Relaxed structures from a DFT study of the etch step (*N)2(*NH)SiCl + HCl(g) → (*N)2SiCl2···*NH2 (HCl adding across the Si-N back bond (to *NH)) on β-Si3N4(0001) with 6.0 Cl and 6.0 NH per nm²

They can include metastable forms, forms that only their symmetry keeps from distorting, and reference structures, such as a clean host or a free molecule. Many lattices were held, and may come from another functional. Learned potentials proposed many of the starting structures, and made any amorphous part.

A slab (10 Cl, 28 H, 60 N and 45 Si atoms), relaxed in r2SCAN+rVV10 with the first 60 atoms held:
143
Lattice="13.1581 0 0 -6.5791 11.3953 0 0 0 25" pbc="T T F"
H 10.907 0.976 6
H 6.859 1.361 6
H 1.971 1.461 6
H 4.328 4.775 6
H 0.28 5.159 6
H 8.55 5.26 6
H -2.251 8.573 6
H 6.859 8.958 6
H 1.971 9.058 6
H 4.546 1.866 6.36
H -0.657 2.727 6.36
H 9.268 3.005 6.359
H -2.033 5.664 6.36
H 5.922 6.525 6.36
H 2.69 6.803 6.359
H 4.546 9.463 6.36
H -0.657 10.323 6.36
H -3.89 10.602 6.359
N 8.772 0 7.197
Si 10.487 0.212 7.197
Si 7.731 1.378 7.197
Si 1.52 2.207 7.197
N -0.203 2.392 7.197
N 4.609 2.426 7.197
N 8.752 2.779 7.197
N 2.193 3.798 7.197
Si 3.908 4.011 7.197
Si 1.152 5.177 7.197
Si 8.099 6.006 7.197
N -1.97 6.225 7.197
N 6.376 6.19 7.197
N 2.173 6.577 7.197
N -4.386 7.597 7.197
Si -2.672 7.809 7.197
Si 7.731 8.975 7.197
Si 1.52 9.804 7.197
N -0.203 9.989 7.197
N 4.609 10.023 7.197
N -4.406 10.375 7.197
N 4.386 0 8.649
N 10.985 1.02 8.649
N 1.97 1.372 8.649
N 6.782 1.406 8.649
Si 5.059 1.591 8.649
Si -1.152 2.42 8.649
Si 9.251 3.586 8.649
N -2.193 3.798 8.649
N 4.406 4.818 8.649
N 0.203 5.205 8.649
N 8.549 5.171 8.649
Si -1.52 5.39 8.649
Si 5.427 6.218 8.649
Si 2.672 7.384 8.649
N 4.386 7.597 8.649
N -2.173 8.617 8.649
N 1.97 8.969 8.649
N 6.782 9.003 8.649
Si 5.059 9.188 8.649
Si -1.152 10.017 8.649
Si -3.908 11.183 8.649
Si 10.486 0.195 10.086
Si 7.741 1.369 10.089
N -0.209 2.381 10.093
N 4.617 2.432 10.085
N 8.764 2.778 10.093
N 2.19 3.782 10.12
Si 3.9 4.013 10.093
Si 1.158 5.163 10.1
Si 8.091 6.011 10.095
N -1.947 6.222 10.101
N 6.367 6.188 10.092
N 2.159 6.583 10.091
N -4.384 7.598 10.102
Si -2.669 7.808 10.099
Si 7.739 8.988 10.097
Si 1.504 9.798 10.098
N -0.22 9.985 10.099
N 4.62 10.017 10.093
N -4.414 10.405 10.108
N 2.199 11.384 10.094
Si 1.528 2.183 10.166
N 10.97 1.014 11.549
N 6.794 1.348 11.526
Si 5.088 1.618 11.54
Si -1.198 2.414 11.488
N 4.326 4.892 11.515
N 8.561 5.172 11.541
Si 5.41 6.227 11.54
Si 2.67 7.387 11.544
N -2.206 8.638 11.547
N 1.964 8.964 11.548
N 6.773 8.961 11.536
Si 5.068 9.185 11.548
N 4.379 0.032 11.631
Si 9.238 3.59 11.552
N -2.192 3.8 11.648
N 0.214 5.126 11.57
Si -1.501 5.393 11.559
N 4.38 7.611 11.634
Si -1.181 10.033 11.553
Si -3.923 11.206 11.591
N 1.95 1.387 11.675
N 4.814 2.662 12.849
N 8.725 2.701 12.905
N 6.428 6.177 12.903
N -2.012 6.284 12.907
N 2.166 6.507 12.907
N -0.176 9.979 12.926
N 4.588 10.085 12.913
N -4.471 10.277 12.913
Si 10.411 0.194 12.975
Si 7.724 1.34 12.974
N -0.187 2.318 12.954
Si 3.907 4.07 12.975
Si 1.19 5.141 13.006
Si 8.105 6.001 12.986
Si -2.709 7.822 12.986
Si 7.712 8.912 12.981
Si 1.497 9.792 12.987
N 2.158 11.364 13.024
N 2.214 3.766 13.134
N 8.761 7.57 13.053
Si 1.689 2.138 13.336
H -0.5 1.473 13.448
H -0.505 3.022 13.632
H 4.932 2.186 13.735
H 9.133 2.996 13.784
H -1.99 5.773 13.781
H 5.965 6.408 13.775
H 2.611 6.788 13.773
H 4.589 9.554 13.777
H -0.635 10.253 13.788
H -4.022 10.536 13.787
Cl 3.213 1.033 14.479
Cl 10.876 1.066 14.781
Cl 6.766 1.331 14.801
Cl 4.382 4.963 14.784
Cl 8.607 5.118 14.783
Cl 0.122 5.256 14.757
Cl -2.216 8.678 14.793
Cl 2.028 8.931 14.784
Cl 6.691 8.9 14.779
Cl 0.79 2.134 15.42
